Relaxed point defects in CdZn3O4 (I-42m)

Each is one defect in a periodic cell, named by the atoms that it adds and removes. Nearby atoms may have rearranged, and its site needn't be the most stable one. Unless it was free, the lattice is the bulk crystal's, which may come from another functional.

Zn in place of one O atom (Cd10O39Zn31, charge +2), relaxed in r2SCAN:
80
Lattice="4.6986 0 9.2599 -9.3973 4.6986 0 -4.6986 -9.3973 0" pbc="T T T"
Zn -2.279 -2.254 0.015
Cd -13.772 -4.387 0.317
O -10.602 -6.092 1.173
O -6.069 -5.887 1.16
O -8.18 -3.428 1.19
O -3.408 -3.374 1.216
O -10.807 -1.405 1.211
O -5.992 -1.277 1.235
O -1.143 -1.171 1.201
O -8.154 1.234 1.229
O -3.387 1.237 1.209
Zn -2.759 -7.437 1.946
Zn -7.115 -4.646 2.3
Zn -2.38 -4.609 2.282
Zn -9.326 -2.348 2.306
Zn -4.706 -2.328 2.298
Zn -2.357 -0.061 2.282
Zn -7.036 0.012 2.311
Zn -9.423 2.319 2.279
Zn -4.637 2.262 2.301
Zn -5.17 -6.96 2.42
Zn -11.659 -5.132 2.403
O -3.574 -5.987 3.228
O -5.741 -3.68 3.338
O -1.082 -3.667 3.348
O -10.683 -3.568 3.251
O -8.387 -5.74 3.356
O -8.316 -1.098 3.371
O -3.626 -1.088 3.388
O -5.774 1.076 3.393
O 1.038 -1.162 3.452
O -1.181 1.045 3.477
Zn -4.699 -4.765 4.583
Zn -9.461 -4.666 4.595
Cd -6.999 -2.368 4.593
Cd -2.304 -2.343 4.595
Zn -9.389 -0.014 4.614
Zn -4.693 -0.008 4.641
Zn -0.006 -0.011 4.677
Cd -7.014 2.3 4.71
Cd -2.516 2.343 4.687
Cd -2.381 -7.062 4.844
O -5.796 -5.829 5.803
O -3.571 -3.697 5.761
O -8.332 -3.613 5.797
O -3.621 -8.384 5.949
O -1.047 -5.784 5.876
O 1.041 -3.618 5.865
O -5.781 -1.101 5.871
O -1.116 -1.08 5.89
O -5.78 3.658 5.866
O -3.717 1.092 5.956
Zn -4.611 -2.395 6.813
Zn -4.756 -7.081 6.94
Zn -7.095 -4.752 6.87
Zn -2.324 -4.692 6.94
Zn -9.4 -2.392 6.935
Zn 0 -2.327 6.947
Zn -2.406 -0.023 6.943
Zn -7.024 0.068 6.885
Zn -4.725 2.44 7.043
Zn 2.42 -0.004 7.056
O -3.425 -6.007 7.937
O -5.886 -3.522 7.863
O -8.154 -1.209 7.932
O -1.275 -3.425 8.001
O -3.481 -1.316 8.008
O 1.272 -1.272 8.029
O -5.98 1.271 8.047
O -1.328 1.251 7.998
O -1.137 -8.179 8.116
O -3.478 3.55 8.104
Zn -6.879 -2.254 8.818
Zn -2.364 -7.084 9.178
Cd -4.679 -4.761 9.206
Cd 0.021 -4.656 9.241
Zn -2.345 -2.354 9.234
Cd -4.708 -0.02 9.237
Cd -0.029 0 9.235
Zn -2.422 2.319 9.208

Zn in place of one O atom (Cd10O39Zn31, charge +4), loosely relaxed in r2SCAN:
80
Lattice="4.6986 0 9.2599 -9.3973 4.6986 0 -4.6986 -9.3973 0" pbc="T T T"
O -10.575 -6.057 1.149
O -6.065 -5.911 1.142
O -8.161 -3.455 1.159
O -3.486 -3.404 1.218
O -10.777 -1.385 1.225
O -6.018 -1.276 1.246
O -3.38 1.236 1.183
O -1.261 -1.279 1.255
O -8.134 1.274 1.26
Zn -7.121 -4.658 2.289
Zn -2.377 -4.488 2.297
Zn -9.174 -2.338 2.3
Zn -4.75 -2.329 2.305
Zn -7.022 0.026 2.316
Zn -2.397 -0.049 2.297
Zn -4.616 2.25 2.282
Zn -9.387 2.348 2.311
Zn -2.46 -7.17 2.392
Zn -5.208 -6.813 2.525
Zn -11.457 -5.191 2.535
O -3.598 -5.939 3.288
O -5.767 -3.693 3.341
O -10.608 -3.576 3.313
O -8.379 -5.756 3.353
O -1.066 -3.63 3.365
O -8.298 -1.066 3.395
O -3.655 -1.095 3.376
O 1.082 -1.076 3.389
O -5.774 1.107 3.386
O -1.134 1.054 3.388
Zn -4.742 -4.702 4.639
Cd -6.99 -2.36 4.604
Cd -2.345 -2.332 4.598
Zn -9.372 0.025 4.615
Zn -4.726 -0.025 4.617
Zn -0.049 -0.034 4.622
Zn -9.371 -4.714 4.664
Cd -7.039 2.295 4.7
Cd -2.5 2.299 4.665
Cd -2.368 -7.031 5.104
O -5.807 -5.849 5.784
O -3.592 -3.675 5.785
O -8.305 -3.607 5.83
O -1.001 -5.722 5.902
O 1.047 -3.599 5.882
O -5.793 -1.094 5.883
O -1.114 -1.09 5.859
O -3.683 1.031 5.904
O 0.996 0.989 5.904
O -5.776 3.638 5.873
Zn -4.627 -2.378 6.825
Zn -4.808 -7.104 6.944
Zn -7.061 -4.759 6.86
Zn -2.335 -4.659 6.945
Zn -9.332 -2.346 6.929
Zn -0.024 -2.322 6.943
Zn -2.385 -0.049 6.939
Zn -7.033 0.07 6.883
Zn -4.72 2.32 6.942
Zn 2.315 -0.049 6.957
O -3.428 -6.028 7.872
O -5.912 -3.523 7.894
O -1.244 -8.117 7.96
O -1.293 -3.403 7.994
O -3.493 -1.309 8.013
O 1.258 -1.28 8.025
O -8.131 -1.217 7.991
O -1.327 1.216 8.01
O -3.424 3.431 8.009
O -5.979 1.265 8.05
Zn -6.742 -2.141 8.812
Cd 4.542 -0.143 9.102
Zn -2.392 -7.066 9.161
Cd -4.64 -4.767 9.155
Cd -0.03 -4.659 9.21
Zn -2.344 -2.333 9.228
Cd -4.641 0.043 9.234
Zn -2.372 2.297 9.23
Zn 2.316 -2.347 9.255
Cd -0.035 -0.025 9.253

Zn in place of one O atom (Cd10O39Zn31, charge +3, atomic moments summing to 0.7 μB), relaxed in r2SCAN:
80
Lattice="4.6986 0 9.2599 -9.3973 4.6986 0 -4.6986 -9.3973 0" pbc="T T T"
Zn -2.309 -2.288 0.011
Cd -13.92 -4.536 0.183
O -6.064 -5.89 1.148
O -10.594 -6.077 1.157
O -8.179 -3.423 1.19
O -3.423 -3.381 1.231
O -10.808 -1.402 1.213
O -5.998 -1.274 1.241
O -1.178 -1.211 1.227
O -8.149 1.25 1.241
O -3.383 1.235 1.203
Zn -2.689 -7.386 2.059
Zn -7.118 -4.641 2.292
Zn -2.38 -4.589 2.297
Zn -9.293 -2.328 2.306
Zn -4.718 -2.323 2.305
Zn -2.374 -0.061 2.291
Zn -7.031 0.017 2.313
Zn -9.416 2.312 2.308
Zn -4.634 2.253 2.29
Zn -5.195 -6.895 2.461
Zn -11.571 -5.173 2.468
O -3.577 -5.994 3.238
O -8.382 -5.749 3.343
O -5.746 -3.686 3.337
O -10.679 -3.558 3.252
O -1.085 -3.664 3.365
O -8.312 -1.082 3.381
O -3.636 -1.084 3.393
O 1.048 -1.126 3.429
O -1.151 1.046 3.439
O -5.779 1.093 3.394
Zn -9.425 -4.689 4.604
Zn -4.721 -4.746 4.603
Cd -6.994 -2.362 4.59
Cd -2.322 -2.342 4.602
Zn -9.384 -0.003 4.623
Zn -4.709 -0.007 4.638
Zn -0.014 -0.01 4.673
Cd -7.027 2.298 4.716
Cd -2.511 2.322 4.671
Cd -2.373 -7.051 4.897
O -5.805 -5.842 5.793
O -3.581 -3.699 5.768
O -8.328 -3.61 5.796
O -3.636 -8.384 5.942
O -1.036 -5.764 5.887
O 1.039 -3.61 5.878
O -5.785 -1.1 5.877
O -1.116 -1.079 5.878
O -3.703 1.078 5.94
O -5.774 3.655 5.86
Zn -4.615 -2.395 6.814
Zn -4.764 -7.082 6.943
Zn -7.089 -4.757 6.853
Zn -2.325 -4.684 6.943
Zn -9.38 -2.374 6.921
Zn -2.4 -0.032 6.944
Zn -7.026 0.069 6.884
Zn -0.013 -2.32 6.95
Zn 2.397 -0.016 7.025
Zn -4.722 2.404 7.006
O -3.424 -6.01 7.922
O -5.905 -3.525 7.87
O -1.285 -3.415 8
O -3.486 -1.317 8.008
O 1.275 -1.275 8.027
O -8.153 -1.211 7.953
O -1.319 1.237 7.996
O -5.977 1.27 8.045
O -1.162 -8.159 8.075
O -3.457 3.51 8.076
Zn -6.83 -2.207 8.805
Zn -2.378 -7.077 9.174
Cd -4.659 -4.752 9.191
Cd 0.009 -4.637 9.234
Zn -2.345 -2.345 9.236
Cd -4.682 0.002 9.232
Cd -0.029 -0.012 9.239
Zn -2.396 2.298 9.211
